Relaxed structures: In0.3125Ga0.6875Sb/In0.625Al0.375Sb on InAs0.375Sb0.625(001)

Each layer is strained to the substrate's lattice, and an alloy is one quasirandom cell.

A superlattice of the two layers (Al7Ga15In26Sb48), relaxed in r2SCAN:
96
Lattice="8.9972 0 0 0 8.9972 0 0 0 37.5983" pbc="T T T"
In 0.037 4.515 0.849
In 0.045 8.978 0.799
In 4.459 8.987 0.846
Ga 4.458 4.522 0.874
Sb 6.663 4.584 2.357
Sb 6.763 8.906 2.414
Sb 2.24 0.005 2.549
Sb 2.33 4.498 2.487
In 6.741 2.261 3.939
Ga 6.735 6.732 3.912
Ga 2.266 2.264 3.989
Ga 2.263 6.736 3.972
Sb 4.525 6.75 5.415
Sb 8.972 6.733 5.396
Sb 4.426 2.246 5.524
Sb 0.08 2.259 5.506
Ga 4.505 4.53 6.913
Ga 8.991 4.529 6.911
Ga 4.504 8.964 6.918
Ga 8.99 8.962 6.915
Sb 2.247 4.593 8.332
Sb 6.733 0 8.408
Sb 6.749 4.498 8.387
Sb 2.26 8.895 8.352
In 2.26 2.257 9.892
Ga 6.729 2.264 9.879
Ga 2.265 6.731 9.869
Ga 6.733 6.734 9.868
Sb 0.01 6.755 11.285
Sb 8.894 2.235 11.403
Sb 4.488 6.665 11.351
Sb 4.593 2.338 11.464
In 0.001 4.536 12.979
Ga 4.505 4.54 12.962
In 0.001 8.951 13.023
In 4.503 8.962 12.975
Sb 2.348 4.501 14.542
Sb 6.653 4.611 14.517
Sb 6.728 8.881 14.647
Sb 2.275 0.002 14.668
Ga 2.294 2.286 16.075
In 6.715 2.285 16.097
Ga 2.288 6.714 16.071
Ga 6.709 6.706 16.135
Sb 0.018 6.713 17.502
Sb 0.109 2.276 17.572
Sb 4.478 6.671 17.618
Sb 4.398 2.325 17.686
In 0.035 4.516 19.234
Al 4.46 4.516 19.197
In 0.038 8.974 19.171
In 4.464 8.978 19.232
Sb 6.644 4.499 20.718
Sb 6.766 0.002 20.814
Sb 2.353 4.523 20.817
Sb 2.234 8.98 20.908
In 6.717 2.283 22.431
In 6.716 6.717 22.429
In 2.284 2.282 22.501
In 2.284 6.72 22.545
Sb 8.97 2.349 24.087
Sb 8.959 6.651 24.1
Sb 4.531 2.249 24.187
Sb 4.543 6.75 24.202
In 8.947 0.005 25.646
Al 8.952 4.497 25.649
Al 4.544 0.004 25.655
Al 4.539 4.496 25.652
Sb 2.245 4.499 27.033
Sb 2.34 0.001 27.126
Sb 6.747 4.498 27.202
Sb 6.65 0.002 27.295
In 2.279 2.28 28.737
Al 6.722 2.276 28.732
In 2.279 6.718 28.739
Al 6.722 6.722 28.734
Sb 8.908 2.236 30.245
Sb 4.594 2.349 30.333
Sb 4.592 6.65 30.34
Sb 8.909 6.763 30.251
In 4.537 0.005 31.887
In 8.953 0.004 31.944
Al 4.542 4.496 31.908
In 8.959 4.496 31.89
Sb 2.335 4.485 33.398
Sb 2.273 0.015 33.523
Sb 6.664 4.498 33.506
Sb 6.717 0.003 33.63
In 2.292 6.705 35.103
In 2.295 2.296 35.156
In 6.704 2.294 35.23
In 6.702 6.706 35.226
Sb 0.024 2.272 36.79
Sb 0.043 6.722 36.751
Sb 4.475 2.357 36.927
Sb 4.448 6.651 36.888
